Relaxed surfaces of Ba2LiMg2Al5N8 (P-1)

Miller indices refer to the conventional cell with roughly a = 6.0 Å, b = 7.7 Å, c = 10.2 Å, alpha = 82.7°, beta = 76.4°, gamma = 79.3°. A slab's termination, or an adsorbate's site, needn't be the most stable one. Unless it was free, the lattice is the bulk crystal's, which may come from another functional.

A (100) slab (20 Al, 8 Ba, 4 Li, 8 Mg and 32 N atoms), relaxed in r2SCAN:
72
Lattice="7.7039 0 0 1.2425 10.1363 0 0 0 27.2679" pbc="T T F"
Ba 0.294 0.102 7.984
Ba 4.54 4.57 8.128
N 5.248 2.214 8.791
N 1.709 7.537 8.893
N 7.293 5.014 9.024
N 4.187 10.005 9.05
Al 4.639 0.537 9.184
Mg 7.019 3.051 9.287
Al 1.215 5.817 9.294
Mg 3.563 8.132 9.452
N 0.736 1.88 9.932
N 7.103 9.492 10.012
N 2.522 4.787 10.203
N 4.941 6.871 10.205
Al 8.585 8.317 10.367
Al 2.048 0.653 10.479
Al 6.453 5.724 10.492
Li 4.478 2.851 10.641
Al 1.692 3.198 10.943
Li 6.951 0.85 10.979
Al 6.003 8.261 10.96
Al 3.889 5.666 11.188
N 2.319 9.241 11.32
N 7.56 7.032 11.363
N 2.992 1.892 11.547
N 5.442 4.475 11.543
Mg 1.2 5.823 12.409
Mg 4.359 0.783 12.544
N 0.723 3.832 12.485
Al 6.612 3.326 12.621
Al 3.426 8.367 12.595
N 5.233 8.874 12.58
N 6.284 1.463 12.748
N 3.171 6.468 12.776
Ba 7.943 8.917 13.48
Ba 1.237 1.341 13.571
Ba 3.593 3.704 13.697
Ba 5.834 6.265 13.788
N 6.25 3.582 14.52
N 2.901 8.713 14.492
Al 5.922 1.719 14.647
Mg 8.175 4.262 14.724
N 0.84 6.308 14.688
Al 2.647 6.814 14.673
N 4.108 1.213 14.783
Mg 4.873 9.359 14.859
N 7.092 0.57 15.725
N 1.838 3.154 15.72
N 3.754 5.941 15.948
N 6.217 8.149 15.905
Al 2.184 9.515 16.08
Al 3.138 1.848 16.325
Li 5.583 4.195 16.289
Al 7.774 6.921 16.308
Li 0.353 2.194 16.627
Al 2.782 4.392 16.789
Al 7.324 9.457 16.776
Al 5.192 6.864 16.901
N 2.308 0.258 17.065
N 1.132 8.311 17.062
N 4.094 3.166 17.336
N 6.674 5.689 17.256
Mg 2.51 7.049 17.816
Mg 5.516 1.995 17.981
Al 4.858 9.365 17.974
Al 7.895 4.508 18.084
N 5.241 0.031 18.244
N 1.885 5.176 18.218
N 4.364 7.645 18.375
N 7.287 2.831 18.477
Ba 0.291 0.476 19.14
Ba 4.536 4.944 19.284

A (01-1) slab (20 Al, 8 Ba, 4 Li, 8 Mg and 32 N atoms), relaxed in r2SCAN:
72
Lattice="5.978 0 0 2.0322 12.9311 0 0 0 27.1442" pbc="T T F"
Ba 2.168 11.605 7.768
Ba 3.696 7.76 7.974
N 5.992 12.523 8.631
N 7.101 8.996 8.76
N 1.949 5.843 8.869
Li 5.583 10.535 9.02
Al 2.722 0.825 9.125
Al 1.498 4.095 9.102
N 2.657 2.679 9.298
Al 6.882 7.268 9.491
N 1.147 0.18 9.848
N 5.871 3.668 9.916
N 3.899 9.999 9.868
N 5.151 6.747 10.057
Al 2.102 9.499 10.298
Al 4.124 3.018 10.417
Mg 7.055 12.714 10.372
Mg 3.113 6.097 10.53
Mg 0.785 2.011 10.756
Mg 4.821 8.546 10.929
Al 3.585 11.595 10.867
Al 5.567 5.158 10.983
N 2.129 7.801 11.151
N 4.484 1.459 11.433
N 1.783 11.023 11.358
N 3.764 4.513 11.635
N 6.75 5.386 12.445
Li 6.093 10.592 12.413
Al 3.039 0.951 12.5
N 4.548 12.049 12.509
Al 7.005 7.292 12.581
N 1.695 2.289 12.678
Al 2.196 4.132 12.694
N 5.531 8.525 12.797
Ba 3.057 9.702 13.377
Ba 7.959 12.92 13.462
Ba 5.196 3.232 13.682
Ba 4.12 6.45 13.767
N 1.646 7.627 14.347
N 3.449 0.932 14.466
Al 4.98 12.02 14.45
Al 2.106 2.27 14.644
N 2.629 4.103 14.635
Al 6.15 8.86 14.563
Li 1.084 5.56 14.732
N 6.405 10.766 14.699
N 3.413 11.639 15.51
N 0.661 1.762 15.711
N 5.394 5.129 15.786
N 5.048 8.351 15.993
Mg 2.356 7.606 16.216
Al 7.588 10.994 16.161
Al 3.591 4.557 16.277
Mg 4.36 1.21 16.388
Mg 4.063 10.055 16.614
Al 1.021 0.203 16.727
Mg 6.1 3.438 16.773
Al 5.074 6.653 16.846
N 2.026 9.405 17.087
N 7.284 12.484 17.228
N 3.998 3.041 17.296
N 3.278 6.153 17.277
Al 6.273 8.884 17.653
N 2.488 0.542 17.846
Al 2.423 2.396 18.019
Al 5.678 12.057 18.042
Li 1.594 5.617 18.124
N 5.227 10.309 18.275
N 6.054 7.156 18.384
N 1.185 3.629 18.513
Ba 3.481 8.392 19.17
Ba 5.008 4.547 19.377

A (111) slab (30 Al, 12 Ba, 6 Li, 12 Mg and 48 N atoms), relaxed in r2SCAN:
108
Lattice="8.7453 0 0 2.4837 10.2609 0 0 0 30.3683" pbc="T T F"
Mg 2.791 0.126 8.433
Mg 8.143 5.245 8.356
Ba 9.044 9.386 8.356
Ba 3.411 4.779 8.528
Li 5.02 7.492 8.466
Al 8.068 2.167 8.766
N 3.306 1.969 8.935
N 9.228 3.585 8.935
N 8.887 6.946 9.027
N 6.428 8.874 9.004
N 0.471 0.715 9.095
N 6.206 5.669 9.071
N 3.199 7.589 9.144
N 6.388 2.354 9.359
Al 1.666 2.162 9.652
Al 7.179 7.23 9.697
Al 10.362 7.116 10.138
Al 3.139 9.232 10.074
Al 4.649 2.027 10.199
Al 6.283 4.143 10.172
Al 9.285 4.251 10.764
Al 6.272 9.374 10.869
N 4.61 3.77 11.067
N 1.919 5.474 11.134
N 10.339 8.79 11.097
N 1.589 2.727 11.449
Ba 4.49 6.665 11.419
N 4.456 9.514 11.395
N 4.687 0.661 11.537
N 7.583 4.286 11.518
N 7.001 7.745 11.498
Ba 7.548 1.177 11.603
Al 2.925 4.004 11.932
Li 8.647 8.701 12.132
Mg 2.181 0.992 12.45
Mg 7.556 6.09 12.543
Mg 2.805 8.996 12.832
Mg 5.686 3.849 12.913
Li 1.768 6.323 13.174
Al 4.97 0.83 13.402
Ba 8.981 3.47 13.797
N 3.206 4.222 13.83
N 0.317 0.524 13.918
N 6.262 2.132 13.933
N 5.924 5.596 13.962
N 3.348 7.403 13.96
Ba 5.878 8.398 13.991
N 8.537 9.61 14.134
N 8.793 6.268 14.177
N 3.271 1.037 14.273
Al 4.161 5.77 14.587
Al 7.356 0.617 14.676
Al 3.287 2.776 15.072
Al 8.848 7.931 15.079
Al 1.574 0.69 15.296
Al 7.242 5.796 15.29
Al 6.25 2.849 15.692
Al 3.184 7.957 15.782
N 1.59 2.429 16.096
N 7.553 4.117 16.234
N 7.298 7.459 16.191
N 7.344 1.334 16.435
Ba 1.467 5.329 16.377
N 3.997 6.324 16.408
N 10.167 8.131 16.406
N 4.544 2.942 16.451
N 4.139 9.505 16.538
Ba 7.109 10.257 16.571
Al 8.637 2.636 16.967
Li 5.577 7.404 17.195
Mg 4.54 4.731 17.536
Mg 10.404 9.878 17.455
Mg 8.534 7.636 17.825
Mg 2.68 2.474 17.918
Li 7.444 5.026 18.236
Al 4.42 9.723 18.436
Ba 6.059 2.289 18.765
N 8.919 2.805 18.831
N 3.273 0.739 18.92
N 9.089 5.982 18.871
Ba 2.855 7.062 18.949
N 8.507 9.441 18.85
N 2.89 4.212 18.974
N 5.426 8.253 19.234
N 5.752 4.937 19.271
N 2.735 9.957 19.301
Al 1.073 4.353 19.499
Al 6.806 9.476 19.605
Al 8.958 1.439 20.169
Al 5.728 6.611 20.23
Al 9.808 9.584 20.196
Al 4.206 4.495 20.295
Al 3.196 1.304 20.716
Al 8.911 6.497 20.672
N 7.219 1.112 21.009
N 4.146 6.138 21.224
N 4.39 2.751 21.273
N 7.204 6.781 21.341
N 9.884 8.058 21.298
N 1.555 1.497 21.433
N 9.662 4.853 21.364
N 6.863 10.142 21.433
Al 5.539 1.299 21.602
Ba 3.934 8.948 21.841
Mg 2.07 3.34 21.935
Li 2.325 6.235 21.903
Ba 7.047 4.341 22.012
Mg 7.947 8.482 22.013

A (2-11) slab (40 Al, 16 Ba, 8 Li, 16 Mg and 64 N atoms), relaxed in r2SCAN:
144
Lattice="13.0487 0 0 -1.6361 13.4204 0 0 0 24.9626" pbc="T T F"
Li 1.592 3.604 8.003
Al 1.863 0.157 8.204
Al 1.153 7.042 8.222
Al 0.502 10.421 8.157
Mg 9.582 13.183 8.198
Ba 7.328 2.647 8.326
N 0.089 0.122 8.422
Ba 6.886 6.111 8.447
Ba 6.731 9.456 8.441
Al 9.969 9.898 8.378
N 8.807 11.291 8.351
N 1.276 12.056 8.449
Mg 10.389 6.427 8.503
N 11.82 10.013 8.535
Ba 6.311 12.729 8.541
N 10.044 1.446 8.616
Al 10.726 3.159 8.573
N 9.544 4.566 8.568
N -0.628 6.705 8.594
N 4.534 7.343 8.625
N 1.336 8.823 8.607
N 5.497 0.618 8.708
N 4.998 4.141 8.748
N 9.366 8.183 8.652
N 2.194 1.859 8.849
Mg 4.204 2.214 8.839
Mg 3.442 9.041 8.799
N 12.528 3.438 8.864
N 1.898 5.506 8.869
N 4.283 10.902 8.862
Al 3.128 12.359 8.934
Al 3.869 5.656 9.074
Al 0.257 1.763 9.313
Al -0.019 5.127 9.44
Al -0.73 8.411 9.362
Li -1.435 11.849 9.457
Al 9.176 4.647 10.405
Li 8.642 11.353 10.417
Al 9.774 1.321 10.457
Al 8.919 8.004 10.48
Al 5.426 4.127 10.653
Mg 5.043 7.56 10.711
N 7.035 7.925 10.689
Mg 5.831 0.766 10.809
N 7.341 4.253 10.813
Al 4.547 10.868 10.765
N 7.911 0.993 10.916
N 4.309 5.62 11.037
N 9.78 6.345 11.101
N 6.422 11.172 11.092
N 0.025 1.622 11.179
Ba 2.317 3.687 11.165
N -0.759 8.342 11.212
Ba 1.264 10.412 11.214
N 3.348 12.298 11.223
Ba 2.543 0.384 11.308
N 4.799 2.488 11.339
N 9.867 3.064 11.289
N -0.234 5.234 11.336
N 3.876 9.185 11.336
Ba 1.99 7.069 11.402
N -1.166 11.877 11.379
N 8.801 13.254 11.422
Mg 11.942 3.311 11.454
N 9.086 9.6 11.507
Mg 11.076 9.997 11.641
Al 11.575 6.663 11.654
Al 10.739 13.36 11.679
Al 7.895 2.7 11.779
Al 7.159 9.51 11.779
Li 7.231 6.179 11.879
Al 6.874 12.852 11.862
Li 4.367 5.644 13.084
Al 3.089 12.391 13.101
Al 4.439 2.313 13.184
Al 3.704 9.122 13.184
Mg 0.522 1.826 13.321
Al 0.023 5.16 13.309
Al -0.777 11.883 13.283
N 2.512 2.223 13.456
Mg -0.344 8.512 13.509
N 1.161 11.989 13.541
N 7.722 2.638 13.627
Ba 9.608 4.754 13.561
N 11.832 6.588 13.627
N 6.799 9.335 13.624
N 11.128 13.366 13.584
Ba 10.335 1.41 13.748
N 1.732 8.759 13.673
Ba 9.055 11.439 13.655
N 6.614 12.946 13.739
N 12.358 3.481 13.751
Ba 9.282 8.136 13.797
N 11.573 10.201 13.784
N 5.177 0.651 13.871
N 1.818 5.478 13.862
N 7.289 6.203 13.926
N 3.688 10.83 14.047
N 4.257 7.57 14.15
Al 7.051 0.955 14.198
Mg 5.768 11.056 14.153
N 4.563 3.898 14.274
Mg 6.555 4.262 14.251
Al 6.173 7.696 14.31
Li 2.956 0.47 14.546
Al 2.68 3.819 14.482
Al 1.824 10.501 14.505
Al 2.422 7.176 14.557
Al 11.618 6.696 15.523
Li 11.397 13.395 15.506
Al 12.329 3.412 15.601
Al 11.341 10.06 15.65
Al 7.73 6.167 15.888
Al 6.834 12.884 16.029
N 7.316 0.92 16.1
N 9.7 6.317 16.093
N -0.93 8.385 16.098
Mg 7.394 9.609 16.124
N 9.404 9.964 16.114
Mg 8.157 2.782 16.164
N 6.601 7.682 16.214
N 2.232 3.64 16.31
N 7.064 4.48 16.337
N 1.555 10.376 16.346
N 6.102 11.205 16.254
N -0.221 1.81 16.427
N 10.262 3 16.356
N 12.227 5.117 16.369
N 2.054 7.257 16.394
Al 0.873 8.663 16.39
Ba 3.651 12.514 16.421
Ba 4.867 2.366 16.522
Mg 1.21 5.396 16.459
Ba 4.713 5.712 16.516
N 11.509 11.7 16.54
N 8.687 13.187 16.513
N 2.791 0.531 16.611
Al 1.63 1.924 16.585
Ba 4.271 9.176 16.636
Al 10.445 4.781 16.74
Al 11.096 1.402 16.805
Al 9.735 11.665 16.759
Mg 0.38 12.06 16.764
Li 10.007 8.218 16.96

A (001) slab (20 Al, 8 Ba, 4 Li, 8 Mg and 32 N atoms), relaxed in r2SCAN:
72
Lattice="5.978 0 0 1.5562 7.5451 0 0 0 35.1992" pbc="T T F"
Ba 0.376 1.106 7.77
N 3.481 6.946 8.052
N 1.61 3.459 8.574
Li 3.291 2.625 8.902
Mg 2.411 5.445 8.871
Al 6.034 4.269 8.952
N 6.304 6.044 9.254
Al 4.77 7.03 9.259
N 4.879 3.304 10.029
N 3.232 0.75 10.637
N 3.052 5.692 11.057
Mg 6.896 6.479 11.166
Al 4.635 1.81 11.266
Ba 1.64 3.075 11.277
Al 4.459 4.541 11.441
N 0.166 0.771 11.748
Al 3.463 7.419 11.67
N 5.827 5.289 12.557
N 4.109 3.027 12.682
N 2.217 0.002 13.557
Al 0.428 0.937 13.633
Al 5.421 3.788 13.83
Ba 2.3 5.141 13.99
Al 5.322 6.481 13.974
Mg 3.132 1.826 14.091
N 0.91 2.671 14.13
N 5.131 0.053 14.715
N 4.887 4.994 15.2
N 3.506 2.282 16.052
Mg 1.359 2.956 16.139
Al 4.887 1.05 16.39
Ba 3.446 7.209 16.442
Al 3.895 4.042 16.594
Li 6.375 5.781 16.551
N 2.092 4.779 16.762
N 0.382 1.717 17.401
N 5.954 7.38 17.798
N 4.244 4.317 18.437
Li 5.938 3.316 18.648
Al 2.44 5.055 18.606
Al 5.871 0.502 18.809
Ba 2.889 1.888 18.757
Mg 4.977 6.14 19.06
N 2.83 6.815 19.147
N 1.448 4.103 20
N 5.627 1.499 20.484
N 5.426 6.426 21.069
Mg 3.203 7.271 21.108
Al 1.014 2.616 21.225
Ba 4.035 3.955 21.209
Al 6.893 5.309 21.369
Al 4.351 0.615 21.566
N 2.562 1.549 21.643
N 2.226 6.07 22.517
N 6.487 3.807 22.642
N 4.614 0.781 23.451
Al 2.873 1.677 23.529
Al 1.876 4.556 23.758
Ba 4.695 6.022 23.922
Al 1.7 7.287 23.933
Mg 5.417 2.618 24.034
N 3.283 3.404 24.142
N 1.548 0.801 24.562
N 1.457 5.793 25.17
Al 1.565 2.067 25.941
N 6.01 3.053 25.946
Al 6.279 4.828 26.247
Mg 3.924 3.651 26.328
Li 3.044 6.471 26.298
N 4.725 5.638 26.625
N 2.854 2.151 27.147
Ba 4.404 0.446 27.429

A (100) slab (30 Al, 12 Ba, 6 Li, 12 Mg and 48 N atoms), relaxed in r2SCAN with the first 44 atoms held:
108
Lattice="7.7039 0 0 1.2425 10.1363 0 0 0 32.9852" pbc="T T F"
N 6.28 1.467 12.741
N 3.198 6.465 12.766
Ba 7.934 8.935 13.469
Ba 1.224 1.345 13.617
Ba 3.606 3.7 13.651
Ba 5.843 6.246 13.798
N 6.255 3.578 14.527
N 2.875 8.717 14.502
Al 5.921 1.719 14.643
N 4.117 1.188 14.739
Mg 8.188 4.259 14.74
N 0.855 6.309 14.672
Al 2.653 6.826 14.681
Mg 4.847 9.351 14.866
N 7.054 0.54 15.705
N 1.901 3.18 15.693
N 3.778 5.979 15.949
N 6.209 8.143 15.874
Al 2.137 9.518 16.093
Al 3.188 1.857 16.231
Al 7.766 6.937 16.243
Li 5.614 4.178 16.296
Li 0.424 2.128 16.689
Al 7.218 9.506 16.742
Al 2.85 4.449 16.754
Al 5.143 6.925 16.892
N 2.26 0.328 17.036
N 1.071 8.299 17.111
N 4.137 3.126 17.292
N 6.688 5.766 17.28
Mg 2.434 7.092 18.119
Mg 5.554 2.048 18.245
N 1.921 5.119 18.246
Al 7.821 4.587 18.343
Al 4.628 9.617 18.304
N 6.425 10.134 18.313
N 7.487 2.728 18.458
N 4.406 7.726 18.483
Ba 0.195 0.06 19.187
Ba 2.432 2.606 19.335
Ba 4.814 4.962 19.368
Ba 7.05 7.508 19.516
N 7.462 4.839 20.244
N 4.083 9.978 20.219
Ba 0.302 0.1 7.987
Ba 4.548 4.563 8.124
N 5.252 2.207 8.789
N 1.715 7.532 8.893
N 7.305 5.007 9.02
N 4.189 10.004 9.057
Al 4.644 0.53 9.184
Mg 7.022 3.045 9.288
Al 1.225 5.81 9.292
Mg 3.569 8.128 9.447
N 0.738 1.875 9.935
N 7.106 9.488 10.015
N 2.531 4.78 10.204
N 4.952 6.864 10.19
Al 8.588 8.312 10.366
Al 2.048 0.648 10.49
Al 6.465 5.719 10.487
Li 4.482 2.842 10.639
Al 1.692 3.192 10.947
Li 6.96 0.846 10.982
Al 6.004 8.253 10.959
Al 3.903 5.664 11.177
N 2.316 9.238 11.322
N 7.566 7.026 11.363
N 5.454 4.471 11.536
N 2.988 1.889 11.558
Mg 1.213 5.825 12.412
Mg 4.355 0.772 12.543
N 0.731 3.833 12.492
Al 6.624 3.325 12.619
Al 3.425 8.363 12.59
N 5.229 8.865 12.577
Al 7.118 2.982 20.366
Mg 1.683 5.534 20.442
N 2.052 7.577 20.408
Al 3.856 8.08 20.395
N 5.307 2.474 20.494
Mg 4.825 0.481 20.573
N 0.584 1.835 21.449
N 3.05 4.418 21.427
N 7.418 9.416 21.623
N 4.964 7.205 21.663
Al 2.135 0.642 21.808
Al 4.346 3.115 22.038
Li 6.782 5.46 22.003
Al 1.276 8.19 22.027
Li 1.556 3.464 22.346
Al 7.277 0.587 22.498
Al 3.99 5.658 22.496
Al 6.397 8.131 22.619
N 3.507 1.526 22.781
N 2.329 9.578 22.795
N 7.879 6.955 22.97
N 5.3 4.431 23.051
Mg 3.711 8.314 23.538
Al 4.813 0.496 23.693
Mg 6.72 3.262 23.697
Al 1.394 5.777 23.801
N 3.092 6.439 23.928
N 6.437 1.299 23.965
N 5.565 8.91 24.092
N 0.786 4.099 24.196
Ba 1.49 1.744 24.862
Ba 5.736 6.207 24.998
